Relaxed structures from a DFT study of ZnCl adsorbed on Cu(111)

They can include metastable forms and reference structures, such as a clean host or a free molecule. Learned potentials proposed many of the starting structures, and made any amorphous part.

A slab (ClCu64Zn), relaxed in rev-vdW-DF2 with the first 32 atoms held:
66
Lattice="10.2041 0 0 -5.102 8.837 0 0 0 22.5" pbc="T T F"
Cu 1.276 0.736 6
Cu 3.826 0.736 6
Cu 6.378 0.736 6
Cu 8.929 0.736 6
Cu 0 2.946 6
Cu 2.551 2.946 6
Cu 5.102 2.946 6
Cu 7.653 2.946 6
Cu -1.276 5.155 6
Cu 1.275 5.155 6
Cu 3.826 5.155 6
Cu 6.378 5.155 6
Cu -2.551 7.364 6
Cu 0 7.364 6
Cu 2.551 7.364 6
Cu 5.102 7.364 6
Cu 0 0 8.083
Cu 2.551 0 8.083
Cu 5.102 0 8.083
Cu 7.653 0 8.083
Cu -1.276 2.209 8.083
Cu 1.275 2.209 8.083
Cu 3.826 2.209 8.083
Cu 6.378 2.209 8.083
Cu -2.551 4.418 8.083
Cu 0 4.418 8.083
Cu 2.551 4.418 8.083
Cu 5.102 4.418 8.083
Cu -3.827 6.628 8.083
Cu -1.276 6.628 8.083
Cu 1.276 6.628 8.083
Cu 3.826 6.628 8.083
Cu 2.52 1.491 10.149
Cu 5.071 5.909 10.115
Cu -0.03 1.49 10.154
Cu 5.069 1.494 10.156
Cu 7.621 1.491 10.154
Cu -1.307 3.7 10.156
Cu 1.246 3.7 10.154
Cu 3.797 3.704 10.154
Cu 6.341 3.703 10.156
Cu -2.587 5.912 10.156
Cu -0.032 5.91 10.154
Cu 2.526 5.909 10.154
Cu -3.861 8.115 10.154
Cu -1.31 8.119 10.156
Cu 1.247 8.117 10.159
Cu 3.799 8.114 10.154
Cu 1.24 0.759 12.215
Cu 3.786 0.759 12.218
Cu 6.34 0.758 12.215
Cu 8.894 0.757 12.211
Cu -0.036 2.966 12.217
Cu 2.513 2.965 12.215
Cu 5.063 2.967 12.228
Cu 7.616 2.967 12.214
Cu -1.313 5.176 12.214
Cu 1.24 5.175 12.211
Cu 3.79 5.173 12.216
Cu 6.337 5.178 12.216
Cu -2.589 7.387 12.229
Cu -0.038 7.386 12.215
Cu 2.516 7.384 12.232
Cu 5.067 7.387 12.216
Zn 5.055 5.918 14.224
Cl 5.066 5.91 16.343

A slab (ClCu64Zn), relaxed in rev-vdW-DF2 with the first 32 atoms held:
66
Lattice="10.2041 0 0 -5.102 8.837 0 0 0 22.5" pbc="T T F"
Cu 1.276 0.736 6
Cu 3.826 0.736 6
Cu 6.378 0.736 6
Cu 8.929 0.736 6
Cu 0 2.946 6
Cu 2.551 2.946 6
Cu 5.102 2.946 6
Cu 7.653 2.946 6
Cu -1.276 5.155 6
Cu 1.275 5.155 6
Cu 3.826 5.155 6
Cu 6.378 5.155 6
Cu -2.551 7.364 6
Cu 0 7.364 6
Cu 2.551 7.364 6
Cu 5.102 7.364 6
Cu 0 0 8.083
Cu 2.551 0 8.083
Cu 5.102 0 8.083
Cu 7.653 0 8.083
Cu -1.276 2.209 8.083
Cu 1.275 2.209 8.083
Cu 3.826 2.209 8.083
Cu 6.378 2.209 8.083
Cu -2.551 4.418 8.083
Cu 0 4.418 8.083
Cu 2.551 4.418 8.083
Cu 5.102 4.418 8.083
Cu -3.827 6.628 8.083
Cu -1.276 6.628 8.083
Cu 1.276 6.628 8.083
Cu 3.826 6.628 8.083
Cu 5.08 1.501 10.128
Cu -1.315 3.698 10.148
Cu 1.238 3.704 10.134
Cu 3.813 3.703 10.131
Cu -2.589 5.907 10.145
Cu -0.036 5.907 10.147
Cu -1.309 8.11 10.134
Cu -0.011 1.483 10.189
Cu 2.51 1.484 10.154
Cu 7.624 1.493 10.157
Cu 6.328 3.693 10.179
Cu 2.524 5.909 10.157
Cu 5.071 5.91 10.158
Cu -3.858 8.137 10.189
Cu 1.244 8.122 10.158
Cu 3.8 8.121 10.156
Cu 3.837 0.716 12.128
Cu 2.502 3.027 12.13
Cu 6.348 0.757 12.231
Cu 8.885 0.756 12.215
Cu -0.051 2.99 12.2
Cu 7.608 2.968 12.218
Cu -1.319 5.175 12.216
Cu 1.231 5.191 12.21
Cu 3.793 5.183 12.23
Cu 6.338 5.174 12.219
Cu -2.579 7.364 12.207
Cu -0.029 7.372 12.21
Cu 2.517 7.387 12.217
Cu 5.061 7.38 12.217
Cu 5.048 2.96 12.301
Cu 1.252 0.762 12.364
Zn 3.592 2.109 14.136
Cl 1.642 0.991 14.759

A slab (ClCu64Zn), relaxed in rev-vdW-DF2 with the first 32 atoms held:
66
Lattice="10.2041 0 0 -5.102 8.837 0 0 0 22.5" pbc="T T F"
Cu 1.276 0.736 6
Cu 3.826 0.736 6
Cu 6.378 0.736 6
Cu 8.929 0.736 6
Cu 0 2.946 6
Cu 2.551 2.946 6
Cu 5.102 2.946 6
Cu 7.653 2.946 6
Cu -1.276 5.155 6
Cu 1.275 5.155 6
Cu 3.826 5.155 6
Cu 6.378 5.155 6
Cu -2.551 7.364 6
Cu 0 7.364 6
Cu 2.551 7.364 6
Cu 5.102 7.364 6
Cu 0 0 8.083
Cu 2.551 0 8.083
Cu 5.102 0 8.083
Cu 7.653 0 8.083
Cu -1.276 2.209 8.083
Cu 1.275 2.209 8.083
Cu 3.826 2.209 8.083
Cu 6.378 2.209 8.083
Cu -2.551 4.418 8.083
Cu 0 4.418 8.083
Cu 2.551 4.418 8.083
Cu 5.102 4.418 8.083
Cu -3.827 6.628 8.083
Cu -1.276 6.628 8.083
Cu 1.276 6.628 8.083
Cu 3.826 6.628 8.083
Cu 2.519 1.489 10.135
Cu 5.072 1.49 10.133
Cu 3.796 3.702 10.134
Cu -2.583 5.91 10.148
Cu -0.029 1.491 10.158
Cu 7.619 1.492 10.16
Cu -1.308 3.701 10.153
Cu 1.252 3.696 10.158
Cu 6.338 3.698 10.158
Cu -0.033 5.909 10.153
Cu 2.521 5.907 10.158
Cu 5.07 5.909 10.156
Cu -3.858 8.119 10.156
Cu -1.31 8.127 10.158
Cu 1.242 8.12 10.16
Cu 3.796 8.118 10.156
Cu 1.242 0.758 12.222
Cu 3.787 0.755 12.215
Cu 6.335 0.761 12.227
Cu 8.892 0.757 12.216
Cu -0.038 2.967 12.214
Cu 2.514 2.967 12.22
Cu 5.067 2.971 12.214
Cu 7.615 2.969 12.214
Cu -1.315 5.178 12.215
Cu 1.238 5.176 12.214
Cu 3.791 5.173 12.222
Cu 6.342 5.179 12.216
Cu -2.59 7.383 12.216
Cu -0.04 7.385 12.214
Cu 2.515 7.386 12.216
Cu 5.066 7.385 12.221
Zn 3.809 2.222 14.22
Cl 3.806 2.231 16.339
